Relaxed structures from a DFT study of Ni(CO)4 adsorbed on Ni/Si-terminated NiSi(111) precovered with 5.2 Si per nm²

They can include metastable forms and reference structures, such as a clean host or a free molecule. Learned potentials proposed many of the starting structures, and made any amorphous part.

A slab (C4Ni43O4Si54), relaxed in rev-vdW-DF2 with the first 51 atoms held:
105
Lattice="12.2077 0 0 -3.6401 9.4845 0 0 0 30" pbc="T T F"
Si 10.925 0.632 6
Si 5.643 3.794 6
Si 0.36 6.955 6
Ni 10.224 2.833 6.214
Ni 4.942 5.995 6.214
Ni -0.341 9.156 6.214
Si 5.426 0.475 6.349
Si 0.144 3.637 6.349
Si 7.069 6.798 6.349
Si 1.746 1.488 6.425
Si 8.671 4.65 6.425
Si 3.389 7.811 6.425
Ni 3.874 2.291 6.56
Ni -1.409 5.453 6.56
Ni 5.516 8.614 6.56
Si 8.455 1.331 6.774
Si 3.172 4.492 6.774
Si -2.11 7.654 6.774
Ni 6.365 2.25 7.511
Ni 1.083 5.412 7.511
Ni 8.008 8.573 7.511
Ni -0.119 1.743 7.78
Ni 6.806 4.905 7.78
Ni 1.523 8.066 7.78
Si 9.998 2.662 8.517
Si 4.716 5.824 8.517
Si -0.567 8.985 8.517
Ni 2.372 1.702 8.731
Ni 9.297 4.863 8.731
Ni 4.015 8.025 8.731
Si 6.102 0.357 8.942
Si 4.499 2.505 8.866
Si 0.82 3.518 8.942
Si -0.783 5.667 8.866
Si 7.745 6.68 8.942
Si 6.142 8.828 8.866
Ni 8.229 1.16 9.077
Ni 2.947 4.321 9.077
Ni -2.336 7.483 9.077
Si 0.603 0.2 9.291
Si 7.528 3.361 9.291
Si 2.246 6.522 9.291
Ni 10.721 1.119 10.028
Ni 5.438 4.28 10.028
Ni 0.156 7.441 10.028
Ni 4.236 0.612 10.296
Ni -1.046 3.773 10.296
Ni 5.879 6.934 10.296
Si 2.147 1.531 11.033
Si 9.072 4.692 11.033
Si 3.789 7.854 11.033
Ni 6.718 0.556 11.158
Ni 1.406 3.71 11.279
Ni 8.349 6.898 11.27
Si 8.849 1.326 11.386
Si 3.561 4.488 11.408
Si -0.123 5.566 11.418
Si -1.713 7.738 11.374
Si 5.165 2.378 11.494
Ni 0.365 0.034 11.563
Ni 7.296 3.148 11.562
Ni 2.029 6.336 11.599
Si 6.814 8.691 11.568
Si 6.609 5.382 11.781
Si 1.285 8.538 11.845
Si -0.344 2.222 11.918
Ni 4.516 6.291 12.485
Ni 2.859 0.04 12.554
Ni 9.733 3.095 12.607
Ni -1.992 5.86 12.79
Ni 3.31 2.596 12.861
Ni 4.929 8.929 12.871
Si 6.421 0.424 13.378
Si 1.225 3.574 13.623
Si 8.143 6.752 13.627
Ni 0.469 5.739 13.685
Si 7.879 3.631 13.765
Si 0.865 0.023 13.86
Ni 5.738 2.568 13.893
Si 4.219 4.433 14.017
Ni 6.316 5.25 14.03
Si 2.621 6.205 13.97
Si -1.107 7.687 13.98
Si 9.373 1.204 14.098
Si -1.2 4.242 14.214
Ni 1.154 8.223 14.189
Ni -0.642 2.059 14.337
Ni 7.287 8.848 14.299
Si 4.174 0.958 14.446
Si 5.571 7.288 14.386
Si 2.015 1.786 14.977
Si 3.549 8.302 14.956
Si 9.852 5.899 15.376
C 8.35 1.134 15.731
Si 7.133 2.57 15.794
Si 7.615 4.899 15.922
Si 0.052 6.67 15.893
O 3.99 9.472 16.13
C 7.639 8.747 16.195
Ni 10.354 0.952 16.265
C -0.598 2.369 16.301
O 8.173 8.032 16.959
O -0.144 3.108 17.09
C 9.884 0.966 17.972
O 9.511 0.988 19.056

A slab (C4Ni43O4Si54), relaxed in rev-vdW-DF2 with the first 51 atoms held:
105
Lattice="12.2077 0 0 -3.6401 9.4845 0 0 0 30" pbc="T T F"
Si 10.925 0.632 6
Si 5.643 3.794 6
Si 0.36 6.955 6
Ni 10.224 2.833 6.214
Ni 4.942 5.995 6.214
Ni -0.341 9.156 6.214
Si 5.426 0.475 6.349
Si 0.144 3.637 6.349
Si 7.069 6.798 6.349
Si 1.746 1.488 6.425
Si 8.671 4.65 6.425
Si 3.389 7.811 6.425
Ni 3.874 2.291 6.56
Ni -1.409 5.453 6.56
Ni 5.516 8.614 6.56
Si 8.455 1.331 6.774
Si 3.172 4.492 6.774
Si -2.11 7.654 6.774
Ni 6.365 2.25 7.511
Ni 1.083 5.412 7.511
Ni 8.008 8.573 7.511
Ni -0.119 1.743 7.78
Ni 6.806 4.905 7.78
Ni 1.523 8.066 7.78
Si 9.998 2.662 8.517
Si 4.716 5.824 8.517
Si -0.567 8.985 8.517
Ni 2.372 1.702 8.731
Ni 9.297 4.863 8.731
Ni 4.015 8.025 8.731
Si 6.102 0.357 8.942
Si 4.499 2.505 8.866
Si 0.82 3.518 8.942
Si -0.783 5.667 8.866
Si 7.745 6.68 8.942
Si 6.142 8.828 8.866
Ni 8.229 1.16 9.077
Ni 2.947 4.321 9.077
Ni -2.336 7.483 9.077
Si 0.603 0.2 9.291
Si 7.528 3.361 9.291
Si 2.246 6.522 9.291
Ni 10.721 1.119 10.028
Ni 5.438 4.28 10.028
Ni 0.156 7.441 10.028
Ni 4.236 0.612 10.296
Ni -1.046 3.773 10.296
Ni 5.879 6.934 10.296
Si 2.147 1.531 11.033
Si 9.072 4.692 11.033
Si 3.789 7.854 11.033
Ni 6.704 0.551 11.242
Ni 1.448 3.732 11.235
Ni 8.339 6.874 11.303
Si 8.844 1.336 11.426
Si 3.589 4.5 11.409
Si -0.113 5.557 11.431
Si -1.722 7.699 11.393
Si 5.171 2.367 11.502
Ni 7.29 3.163 11.547
Si 6.787 8.699 11.476
Ni 0.358 0.016 11.59
Ni 2.037 6.333 11.595
Si -0.288 2.232 11.796
Si 6.586 5.377 11.819
Si 1.286 8.529 11.858
Ni 2.848 0.01 12.543
Ni 9.807 3.134 12.501
Ni 4.524 6.297 12.522
Ni -1.969 5.798 12.823
Ni 4.897 8.932 12.841
Ni 3.307 2.589 12.855
Si 6.48 0.363 13.563
Si 1.218 3.557 13.578
Si 7.941 3.532 13.724
Ni 0.468 5.699 13.697
Si 8.155 6.69 13.717
Ni 7.294 8.862 13.745
Ni 5.786 2.518 13.849
Si -2.77 9.425 13.941
Ni -0.52 1.913 14.03
Si 4.226 4.404 14.009
Si 2.621 6.217 13.963
Si -1.128 7.643 13.986
Si 9.506 1.251 14.099
Ni 6.336 5.172 14.101
Ni 1.082 8.232 14.173
Si -1.188 4.098 14.28
Si 4.095 0.965 14.395
Si 5.678 7.348 14.367
Si 1.923 1.806 15.002
Si 3.51 8.173 15.105
Si 9.8 5.799 15.405
Si 7.582 1.886 15.49
Si 7.588 4.436 15.933
Si 0.005 6.623 15.881
O 3.092 4.444 17.484
O 10.59 3.117 17.857
C 2.342 3.694 17.922
C -0.53 2.894 18.147
O -1.83 9.194 18.073
C 1.574 0.812 18.289
Ni 1.164 2.537 18.678
C 1.252 2.757 20.476
O 1.311 2.898 21.612

A slab (C4Ni43O4Si54), relaxed in rev-vdW-DF2 with the first 51 atoms held:
105
Lattice="12.2077 0 0 -3.6401 9.4845 0 0 0 30" pbc="T T F"
Si 10.925 0.632 6
Si 5.643 3.794 6
Si 0.36 6.955 6
Ni 10.224 2.833 6.214
Ni 4.942 5.995 6.214
Ni -0.341 9.156 6.214
Si 5.426 0.475 6.349
Si 0.144 3.637 6.349
Si 7.069 6.798 6.349
Si 1.746 1.488 6.425
Si 8.671 4.65 6.425
Si 3.389 7.811 6.425
Ni 3.874 2.291 6.56
Ni -1.409 5.453 6.56
Ni 5.516 8.614 6.56
Si 8.455 1.331 6.774
Si 3.172 4.492 6.774
Si -2.11 7.654 6.774
Ni 6.365 2.25 7.511
Ni 1.083 5.412 7.511
Ni 8.008 8.573 7.511
Ni -0.119 1.743 7.78
Ni 6.806 4.905 7.78
Ni 1.523 8.066 7.78
Si 9.998 2.662 8.517
Si 4.716 5.824 8.517
Si -0.567 8.985 8.517
Ni 2.372 1.702 8.731
Ni 9.297 4.863 8.731
Ni 4.015 8.025 8.731
Si 6.102 0.357 8.942
Si 4.499 2.505 8.866
Si 0.82 3.518 8.942
Si -0.783 5.667 8.866
Si 7.745 6.68 8.942
Si 6.142 8.828 8.866
Ni 8.229 1.16 9.077
Ni 2.947 4.321 9.077
Ni -2.336 7.483 9.077
Si 0.603 0.2 9.291
Si 7.528 3.361 9.291
Si 2.246 6.522 9.291
Ni 10.721 1.119 10.028
Ni 5.438 4.28 10.028
Ni 0.156 7.441 10.028
Ni 4.236 0.612 10.296
Ni -1.046 3.773 10.296
Ni 5.879 6.934 10.296
Si 2.147 1.531 11.033
Si 9.072 4.692 11.033
Si 3.789 7.854 11.033
Ni 1.456 3.728 11.225
Ni 6.695 0.557 11.251
Ni 8.335 6.874 11.305
Si 8.843 1.333 11.426
Si 3.594 4.497 11.427
Si -0.107 5.55 11.432
Si -1.728 7.681 11.38
Si 5.158 2.375 11.508
Ni 7.287 3.161 11.544
Si 6.791 8.7 11.474
Ni 0.361 0.023 11.598
Ni 2.045 6.316 11.59
Si -0.282 2.235 11.784
Si 6.581 5.378 11.821
Si 1.312 8.511 11.839
Ni 9.81 3.133 12.49
Ni 4.528 6.308 12.534
Ni -0.761 9.448 12.475
Ni -1.974 5.797 12.816
Ni 4.899 8.931 12.844
Ni 3.325 2.588 12.937
Si 6.458 0.353 13.567
Si 1.216 3.555 13.553
Si 7.951 3.542 13.715
Ni 0.47 5.711 13.696
Si 8.172 6.691 13.722
Ni 7.323 8.863 13.732
Ni 5.817 2.523 13.834
Si -2.734 9.448 13.941
Ni -0.513 1.906 14.012
Si 4.231 4.42 14.022
Si 2.62 6.232 13.973
Si -1.127 7.647 13.98
Si 9.522 1.239 14.075
Ni 6.348 5.175 14.105
Si -1.172 4.102 14.249
Ni 1.083 8.229 14.152
Si 4.065 0.959 14.417
Si 5.713 7.354 14.367
Si 1.803 1.857 15.133
Si 3.546 8.175 15.094
Si 9.825 5.775 15.413
Si 7.644 1.911 15.487
Si 7.609 4.442 15.936
Si 0.005 6.637 15.884
C 4.599 1.198 16.204
O 4.766 1.281 17.344
Ni 1.414 2.494 17.294
C -0.317 2.92 17.501
C 2.577 3.841 17.529
O 3.328 4.707 17.645
O 10.787 3.158 17.731
C 1.776 0.901 18.032
O -1.665 9.329 18.446

A slab (C4Ni43O4Si54), relaxed in rev-vdW-DF2 with the first 51 atoms held:
105
Lattice="12.2077 0 0 -3.6401 9.4845 0 0 0 30" pbc="T T F"
Si 10.925 0.632 6
Si 5.643 3.794 6
Si 0.36 6.955 6
Ni 10.224 2.833 6.214
Ni 4.942 5.995 6.214
Ni -0.341 9.156 6.214
Si 5.426 0.475 6.349
Si 0.144 3.637 6.349
Si 7.069 6.798 6.349
Si 1.746 1.488 6.425
Si 8.671 4.65 6.425
Si 3.389 7.811 6.425
Ni 3.874 2.291 6.56
Ni -1.409 5.453 6.56
Ni 5.516 8.614 6.56
Si 8.455 1.331 6.774
Si 3.172 4.492 6.774
Si -2.11 7.654 6.774
Ni 6.365 2.25 7.511
Ni 1.083 5.412 7.511
Ni 8.008 8.573 7.511
Ni -0.119 1.743 7.78
Ni 6.806 4.905 7.78
Ni 1.523 8.066 7.78
Si 9.998 2.662 8.517
Si 4.716 5.824 8.517
Si -0.567 8.985 8.517
Ni 2.372 1.702 8.731
Ni 9.297 4.863 8.731
Ni 4.015 8.025 8.731
Si 6.102 0.357 8.942
Si 4.499 2.505 8.866
Si 0.82 3.518 8.942
Si -0.783 5.667 8.866
Si 7.745 6.68 8.942
Si 6.142 8.828 8.866
Ni 8.229 1.16 9.077
Ni 2.947 4.321 9.077
Ni -2.336 7.483 9.077
Si 0.603 0.2 9.291
Si 7.528 3.361 9.291
Si 2.246 6.522 9.291
Ni 10.721 1.119 10.028
Ni 5.438 4.28 10.028
Ni 0.156 7.441 10.028
Ni 4.236 0.612 10.296
Ni -1.046 3.773 10.296
Ni 5.879 6.934 10.296
Si 2.147 1.531 11.033
Si 9.072 4.692 11.033
Si 3.789 7.854 11.033
Ni 6.703 0.552 11.241
Ni 1.449 3.731 11.234
Ni 8.337 6.873 11.303
Si 8.844 1.337 11.426
Si 3.59 4.502 11.413
Si -0.113 5.555 11.43
Si -1.724 7.693 11.389
Si 5.169 2.366 11.507
Ni 7.289 3.163 11.548
Si 6.788 8.7 11.475
Ni 0.359 0.017 11.59
Ni 2.038 6.331 11.594
Si -0.289 2.232 11.797
Si 6.584 5.377 11.82
Si 1.291 8.527 11.855
Ni 2.853 0 12.522
Ni 9.806 3.134 12.502
Ni 4.523 6.301 12.529
Ni -1.97 5.799 12.823
Ni 4.897 8.934 12.839
Ni 3.303 2.589 12.863
Si 6.472 0.364 13.562
Si 1.218 3.555 13.58
Si 7.938 3.528 13.726
Ni 0.467 5.7 13.692
Si 8.159 6.695 13.716
Ni 7.304 8.868 13.74
Ni 5.781 2.517 13.853
Si -2.757 9.452 13.939
Ni -0.524 1.919 14.032
Si 4.226 4.403 14.017
Si 2.617 6.211 13.968
Si -1.132 7.649 13.982
Si 9.504 1.25 14.1
Ni 6.337 5.174 14.1
Ni 1.079 8.235 14.169
Si -1.188 4.101 14.283
Si 4.071 0.961 14.389
Si 5.692 7.354 14.366
Si 1.906 1.835 15.057
Si 3.522 8.169 15.083
Si 9.804 5.808 15.405
Si 7.576 1.882 15.49
Si 7.587 4.44 15.931
Si 0.014 6.624 15.87
O 4.15 3.512 17.59
O -2.277 8.941 17.796
C 3.991 2.472 18.048
C 2.295 0.007 18.179
O 2.512 8.648 18.468
C 1.581 9.306 18.59
Ni 3.754 0.856 18.835
C 3.518 1.127 20.61
O 3.364 1.307 21.731

A slab (C4Ni43O4Si54), relaxed in rev-vdW-DF2 with the first 51 atoms held:
105
Lattice="12.2077 0 0 -3.6401 9.4845 0 0 0 30" pbc="T T F"
Si 10.925 0.632 6
Si 5.643 3.794 6
Si 0.36 6.955 6
Ni 10.224 2.833 6.214
Ni 4.942 5.995 6.214
Ni -0.341 9.156 6.214
Si 5.426 0.475 6.349
Si 0.144 3.637 6.349
Si 7.069 6.798 6.349
Si 1.746 1.488 6.425
Si 8.671 4.65 6.425
Si 3.389 7.811 6.425
Ni 3.874 2.291 6.56
Ni -1.409 5.453 6.56
Ni 5.516 8.614 6.56
Si 8.455 1.331 6.774
Si 3.172 4.492 6.774
Si -2.11 7.654 6.774
Ni 6.365 2.25 7.511
Ni 1.083 5.412 7.511
Ni 8.008 8.573 7.511
Ni -0.119 1.743 7.78
Ni 6.806 4.905 7.78
Ni 1.523 8.066 7.78
Si 9.998 2.662 8.517
Si 4.716 5.824 8.517
Si -0.567 8.985 8.517
Ni 2.372 1.702 8.731
Ni 9.297 4.863 8.731
Ni 4.015 8.025 8.731
Si 6.102 0.357 8.942
Si 4.499 2.505 8.866
Si 0.82 3.518 8.942
Si -0.783 5.667 8.866
Si 7.745 6.68 8.942
Si 6.142 8.828 8.866
Ni 8.229 1.16 9.077
Ni 2.947 4.321 9.077
Ni -2.336 7.483 9.077
Si 0.603 0.2 9.291
Si 7.528 3.361 9.291
Si 2.246 6.522 9.291
Ni 10.721 1.119 10.028
Ni 5.438 4.28 10.028
Ni 0.156 7.441 10.028
Ni 4.236 0.612 10.296
Ni -1.046 3.773 10.296
Ni 5.879 6.934 10.296
Si 2.147 1.531 11.033
Si 9.072 4.692 11.033
Si 3.789 7.854 11.033
Ni 6.707 0.554 11.239
Ni 1.45 3.738 11.242
Ni 8.345 6.878 11.281
Si 3.591 4.514 11.405
Si -0.112 5.557 11.43
Si -1.721 7.689 11.387
Si 8.851 1.3 11.462
Si 5.159 2.373 11.483
Ni 7.29 3.139 11.525
Si 6.789 8.694 11.481
Ni 0.363 0.019 11.585
Ni 2.044 6.342 11.617
Si -0.284 2.232 11.801
Si 6.585 5.374 11.807
Si 1.296 8.534 11.837
Ni 9.809 3.112 12.501
Ni 4.524 6.29 12.531
Ni -0.777 9.481 12.514
Ni -1.985 5.786 12.827
Ni 3.3 2.598 12.852
Ni 4.924 8.895 12.911
Si 6.452 0.383 13.532
Si 1.214 3.538 13.596
Si 7.958 3.688 13.629
Ni 0.453 5.689 13.689
Si 8.185 6.722 13.69
Ni 7.351 8.901 13.724
Ni 5.806 2.546 13.807
Si -2.719 9.48 13.943
Ni -0.518 1.919 14.039
Si 4.241 4.399 14.005
Si 2.598 6.157 14.002
Si -1.132 7.647 13.974
Si 9.516 1.241 14.138
Ni 6.333 5.197 14.073
Ni 1.072 8.247 14.137
Si -1.182 4.093 14.295
Si 4.075 0.984 14.374
Si 5.824 7.373 14.489
Si 3.447 8.152 14.996
Si 1.926 1.85 15.114
Si 7.576 2.016 15.388
Si 9.771 5.784 15.407
Si 7.57 4.419 15.908
Si -0.006 6.64 15.872
C 6.066 7.524 16.498
C 6.859 0.732 16.81
Ni 4.573 8.766 17
O 6.868 7.036 17.219
O 5.828 0.87 17.381
C 9.5 0.453 17.481
O 10.328 1.13 17.9
C 3.782 7.715 18.252
O 3.27 7.029 19.012

A slab (Ni42Si54), relaxed in rev-vdW-DF2 with the first 51 atoms held:
96
Lattice="12.2077 0 0 -3.6401 9.4845 0 0 0 30" pbc="T T F"
Si 10.925 0.632 6
Si 5.643 3.794 6
Si 0.36 6.955 6
Ni 10.224 2.833 6.214
Ni 4.942 5.995 6.214
Ni -0.341 9.156 6.214
Si 5.426 0.475 6.349
Si 0.144 3.637 6.349
Si 7.069 6.798 6.349
Si 1.746 1.488 6.425
Si 8.671 4.65 6.425
Si 3.389 7.811 6.425
Ni 3.874 2.291 6.56
Ni -1.409 5.453 6.56
Ni 5.516 8.614 6.56
Si 8.455 1.331 6.774
Si 3.172 4.492 6.774
Si -2.11 7.654 6.774
Ni 6.365 2.25 7.511
Ni 1.083 5.412 7.511
Ni 8.008 8.573 7.511
Ni -0.119 1.743 7.78
Ni 6.806 4.905 7.78
Ni 1.523 8.066 7.78
Si 9.998 2.662 8.517
Si 4.716 5.824 8.517
Si -0.567 8.985 8.517
Ni 2.372 1.702 8.731
Ni 9.297 4.863 8.731
Ni 4.015 8.025 8.731
Si 6.102 0.357 8.942
Si 4.499 2.505 8.866
Si 0.82 3.518 8.942
Si -0.783 5.667 8.866
Si 7.745 6.68 8.942
Si 6.142 8.828 8.866
Ni 8.229 1.16 9.077
Ni 2.947 4.321 9.077
Ni -2.336 7.483 9.077
Si 0.603 0.2 9.291
Si 7.528 3.361 9.291
Si 2.246 6.522 9.291
Ni 10.721 1.119 10.028
Ni 5.438 4.28 10.028
Ni 0.156 7.441 10.028
Ni 4.236 0.612 10.296
Ni -1.046 3.773 10.296
Ni 5.879 6.934 10.296
Si 2.147 1.531 11.033
Si 9.072 4.692 11.033
Si 3.789 7.854 11.033
Ni 6.703 0.552 11.243
Ni 1.448 3.73 11.239
Ni 8.337 6.873 11.303
Si 8.844 1.336 11.426
Si 3.589 4.5 11.412
Si -0.112 5.554 11.431
Si -1.725 7.69 11.388
Si 5.17 2.365 11.506
Ni 7.289 3.162 11.546
Si 6.789 8.699 11.476
Ni 0.36 0.018 11.592
Ni 2.039 6.331 11.594
Si -0.287 2.232 11.798
Si 6.586 5.376 11.82
Si 1.294 8.527 11.853
Ni 9.809 3.134 12.5
Ni 4.525 6.298 12.525
Ni -0.784 9.479 12.516
Ni -1.969 5.797 12.824
Ni 4.897 8.934 12.841
Ni 3.305 2.587 12.861
Si 6.472 0.363 13.566
Si 1.225 3.548 13.595
Si 7.94 3.53 13.721
Ni 0.47 5.696 13.692
Si 8.158 6.694 13.715
Ni 7.309 8.866 13.741
Ni 5.785 2.517 13.851
Si -2.75 9.46 13.943
Ni -0.522 1.914 14.031
Si 4.224 4.401 14.015
Si 2.62 6.215 13.964
Si -1.132 7.65 13.978
Si 9.507 1.249 14.095
Ni 6.337 5.173 14.101
Ni 1.08 8.232 14.164
Si -1.183 4.098 14.28
Si 4.07 0.96 14.38
Si 5.689 7.354 14.362
Si 1.917 1.835 15.089
Si 3.517 8.169 15.095
Si 9.804 5.799 15.398
Si 7.585 1.885 15.486
Si 7.589 4.431 15.929
Si 0.009 6.626 15.869
